Relaxed structures: Zn0.6875Cd0.3125Se/Zn0.125Mg0.875S0.3125Se0.6875 on Zn0.875Cd0.125Se(001)

Each layer is strained to the substrate's lattice, and an alloy is one quasirandom cell.

Bulk Zn0.125Mg0.875S0.3125Se0.6875, strained in its (001) plane (14 Mg, 5 S, 11 Se and 2 Zn atoms), relaxed in r2SCAN+rVV10:
32
Lattice="8.0695 0 0 0 8.0695 0 0 0 11.8888" pbc="T T T"
Mg 7.999 3.969 0.713
Mg 8.058 0.07 0.771
Zn 4.115 4.016 0.797
Mg 4.044 0 0.87
S 1.987 0 2.205
Se 2.053 4.029 2.156
S 6.026 4.039 2.176
S 6.082 8.063 2.221
Mg 2.023 1.963 3.64
Mg 6.048 2.02 3.571
Mg 6.109 6.048 3.623
Mg 1.96 6.104 3.676
Se 4.054 2.009 5.144
Se 8.051 2.018 5.137
Se 4.054 6.065 5.15
S 8.051 6.053 5.139
Mg 8.064 4.09 6.624
Mg 8.062 8.015 6.627
Mg 4.048 0.012 6.707
Mg 4.039 4.029 6.682
Se 2 0.006 8.197
Se 6.074 0.065 8.247
Se 1.998 4.026 8.182
Se 6.07 3.981 8.23
Zn 6.098 2.03 9.741
Mg 2.027 6.043 9.71
Mg 6.039 6.052 9.706
Mg 1.955 2.025 9.758
S 7.998 2.006 11.146
Se 4.099 2.049 11.203
Se 8.064 6.07 11.205
Se 4.041 6.009 11.266

A superlattice of the two layers (6 Cd, 21 Mg, 9 S, 39 Se and 21 Zn atoms), relaxed in r2SCAN:
96
Lattice="8.0695 0 0 0 8.0695 0 0 0 35.5309" pbc="T T T"
Zn 8.052 4.11 0.72
Zn 8.042 7.997 0.675
Zn 4.028 4.061 0.781
Cd 4.049 8.05 0.771
Se 1.99 4.059 2.17
Se 6.058 4.063 2.195
Se 1.872 8.052 2.216
Se 6.186 8.045 2.266
Zn 1.962 2.025 3.573
Zn 6.091 2.032 3.603
Zn 1.976 6.051 3.623
Zn 6.088 6.041 3.675
Se 4.016 1.925 4.922
Se 4.01 6.148 4.994
Se 0.005 2.034 5.063
Se 0.025 6.038 5.121
Zn 0.024 0.026 6.5
Zn 4.005 0.03 6.486
Zn 0.025 4.01 6.512
Cd 3.992 4.009 6.521
Se 6.049 0.008 7.864
Se 2.015 0.109 7.977
Se 6.165 4.035 7.972
Se 1.889 3.927 8.087
Zn 1.974 1.997 9.592
Cd 6.111 1.992 9.606
Cd 1.966 6.081 9.583
Cd 6.121 6.086 9.594
Se 3.932 2.117 11.065
Se 0.115 1.984 11.236
Se 4.041 5.947 11.178
Se 0.013 6.078 11.355
Zn 4.015 4.003 12.647
Zn 0.037 0.028 12.745
Cd 4.017 0.032 12.651
Zn 0.029 4.003 12.68
Se 2.036 4.016 14.12
Se 6.046 4.001 14.067
Se 6.135 0.023 14.193
Se 1.957 0.011 14.261
Zn 6.067 6.019 15.509
Zn 6.051 2.046 15.575
Zn 2.038 2.055 15.618
Zn 2.037 6.008 15.576
Se 8.064 6.04 16.941
Se 8.064 2.023 16.986
Se 4.061 2.059 17.032
Se 4.073 6.007 16.968
Mg 8.011 4.046 18.491
Zn 4.115 4.063 18.48
Mg 4.045 8.039 18.532
Mg 0.006 8.051 18.511
Se 2.081 4.068 19.895
S 6.007 4.06 19.902
S 2.017 8.037 19.929
S 6.068 8.041 19.928
Mg 2.033 1.964 21.337
Mg 6.04 2.018 21.279
Mg 6.095 6.049 21.374
Mg 1.982 6.106 21.447
Se 8.054 2.016 22.843
Se 4.054 2.007 22.867
Se 4.065 6.059 22.928
S 8.049 6.057 22.881
Mg 4.05 4.004 24.442
Mg 8.057 4.081 24.355
Mg 8.05 8.026 24.367
Mg 4.054 0.028 24.456
Se 1.997 0.007 25.941
Se 1.993 4.026 25.929
Se 6.073 0.062 25.999
Se 6.079 3.974 25.991
Mg 1.951 2.024 27.508
Zn 6.098 2.019 27.513
Mg 2.035 6.043 27.47
Mg 6.042 6.053 27.469
S 8.002 1.992 28.913
Se 4.09 2.037 28.975
Se 4.045 6.019 29.04
Se 0 6.085 28.973
Mg 7.986 3.965 30.35
Mg 8.049 0.076 30.463
Zn 4.109 4.013 30.459
Mg 4.043 0.001 30.561
Se 2.024 4.017 31.802
S 6.036 4.032 31.828
S 1.979 0.005 31.908
S 6.08 0.003 31.932
Mg 1.995 1.986 33.336
Mg 6.057 2.049 33.277
Mg 6.127 6.021 33.302
Mg 1.922 6.073 33.343
Se 4.037 5.945 34.75
Se 4.043 2.128 34.81
Se 8.042 2.03 34.886
S 8.047 6.042 34.854
